Relaxed surfaces of N3Ti3Sc2C2 (I4/mmm)

Miller indices refer to the conventional cell with roughly a = 3.1 Å, c = 21.9 Å. A slab's termination, or an adsorbate's site, needn't be the most stable one. Unless it was free, the lattice is the bulk crystal's, which may come from another functional.

A (001) slab with H added as an adsorbate (8 C, 1 H, 12 N, 8 Sc and 12 Ti atoms), relaxed in r2SCAN with the first 24 atoms held:
41
Lattice="6.1748 0 0 0 6.1748 0 0 0 23.6295" pbc="T T F"
Sc 0 0 6.246
Sc 3.087 0 6.246
Sc 0 3.087 6.246
Sc 3.087 3.087 6.246
N 1.544 1.544 6.272
N 4.631 1.544 6.272
N 1.544 4.631 6.272
N 4.631 4.631 6.272
Ti 1.544 1.544 8.439
Ti 4.631 1.544 8.439
Ti 1.544 4.631 8.439
Ti 4.631 4.631 8.439
C 0 0 8.452
C 3.087 0 8.452
C 0 3.087 8.452
C 3.087 3.087 8.452
Ti 0 0 10.565
Ti 3.087 0 10.565
N 1.544 1.544 10.565
N 4.631 1.544 10.565
Ti 0 3.087 10.565
Ti 3.087 3.087 10.565
N 1.544 4.631 10.565
N 4.631 4.631 10.565
Ti 1.544 1.544 12.542
Ti 4.631 4.631 12.642
C 0.011 0.011 12.7
C 3.076 0.011 12.7
Ti 4.631 1.544 12.716
C 0.011 3.076 12.7
C 3.076 3.076 12.7
Ti 1.544 4.631 12.716
N 4.631 1.544 14.864
Sc 3.113 3.113 14.909
Sc 6.15 3.113 14.909
N 1.544 4.631 14.864
Sc 3.113 6.15 14.909
Sc 6.15 6.15 14.909
N 4.631 4.631 14.989
N 1.544 1.544 15.387
H 1.544 1.544 16.42

A (001) slab (8 C, 12 N, 8 Sc and 12 Ti atoms), relaxed in r2SCAN with the first 24 atoms held:
40
Lattice="6.1748 0 0 0 6.1748 0 0 0 23.6295" pbc="T T F"
Sc 0 0 6.246
Sc 3.087 0 6.246
Sc 0 3.087 6.246
Sc 3.087 3.087 6.246
N 1.544 1.544 6.272
N 4.631 1.544 6.272
N 1.544 4.631 6.272
N 4.631 4.631 6.272
Ti 1.544 1.544 8.439
Ti 4.631 1.544 8.439
Ti 1.544 4.631 8.439
Ti 4.631 4.631 8.439
C 0 0 8.452
C 3.087 0 8.452
C 0 3.087 8.452
C 3.087 3.087 8.452
Ti 0 0 10.565
Ti 3.087 0 10.565
N 1.544 1.544 10.565
N 4.631 1.544 10.565
Ti 0 3.087 10.565
Ti 3.087 3.087 10.565
N 1.544 4.631 10.565
N 4.631 4.631 10.565
C 0 0 12.676
C 3.087 0 12.676
Ti 1.544 1.544 12.69
Ti 4.631 1.544 12.691
C 0 3.087 12.676
C 3.087 3.087 12.676
Ti 1.544 4.631 12.691
Ti 4.631 4.631 12.691
Sc 0 0 14.884
Sc 3.087 0 14.884
N 1.544 1.544 14.86
N 4.631 1.544 14.858
Sc 0 3.087 14.884
Sc 3.087 3.087 14.884
N 1.544 4.631 14.858
N 4.631 4.631 14.859
